Relaxed structures from a DFT study of a free-standing (011) film of 8 cation layers cut from monoclinic (P21/c) HfO2; at -1.5% biaxial strain, bare

They can include metastable forms, forms that only their symmetry keeps from distorting, and reference structures, such as a clean host or a free molecule. Many lattices were held, and may come from another functional. Learned potentials proposed many of the starting structures, and made any amorphous part.

A bulk crystal (HfO2), relaxed in r2SCAN+rVV10 with the lattice of the film's plane held:
{"group": "P-1", "cell": {"a": 5.01, "b": 5.197, "c": 5.206, "alpha": 91.4, "beta": 98.95, "gamma": 90.29}, "sites": [["Hf", "2i", 0.2763, 0.9567, 0.2087], ["Hf", "2i", 0.2797, 0.5397, 0.7089], ["O", "2i", 0.0807, 0.8534, 0.8266], ["O", "2i", 0.0808, 0.6462, 0.3273], ["O", "2i", 0.4431, 0.2605, 0.9835], ["O", "2i", 0.4442, 0.2396, 0.4834]]}

A film (16 Hf and 32 O atoms), relaxed in r2SCAN+rVV10:
48
Lattice="5.0105 0 0 0.8358 7.2177 0 0 0 28" pbc="T T F"
O 1.189 2.82 7.001
O 3.559 0.326 7.287
O 1.741 6.329 7.522
Hf 1.843 1.022 7.805
Hf 2.209 4.344 7.777
O 4.15 4.752 8.16
O 2.85 2.595 8.836
Hf 5.097 6.549 8.88
O 0.29 1.218 9.314
Hf 4.64 3.17 9.481
O 1.221 4.668 9.495
O 3.332 7.212 9.637
O 3.649 4.006 11.006
O 5.744 6.566 11.092
Hf 1.462 0.819 11.181
O 0.832 2.841 11.267
Hf 1.84 4.769 11.561
O 3.234 1.415 12.008
O 2.942 6.329 12.286
Hf 4.317 2.97 12.807
Hf 4.739 6.888 13.045
O 5.332 4.873 13.068
O 0.45 1.151 13.167
O 2.532 3.762 13.344
O 2.857 0.403 14.655
O 4.94 3.015 14.833
O 0.893 6.51 14.932
Hf 1.487 4.495 14.955
Hf 1.072 1.195 15.193
O 3.283 5.055 15.714
O 2.156 2.75 15.991
Hf 4.385 6.614 16.438
O 4.557 1.324 16.733
Hf 3.928 3.346 16.819
O 5.492 4.817 16.907
O 1.741 0.16 16.994
O 2.894 4.171 18.363
Hf 0.75 0.995 18.518
O 5.005 6.715 18.505
O 5.101 2.948 18.686
Hf 1.129 4.834 19.12
O 2.54 1.57 19.164
O 2.075 6.632 19.839
Hf 3.547 3.143 20.195
Hf 4.016 7.039 20.223
O 4.485 5.054 20.478
O 1.831 3.84 20.713
O 4.2 1.345 20.999
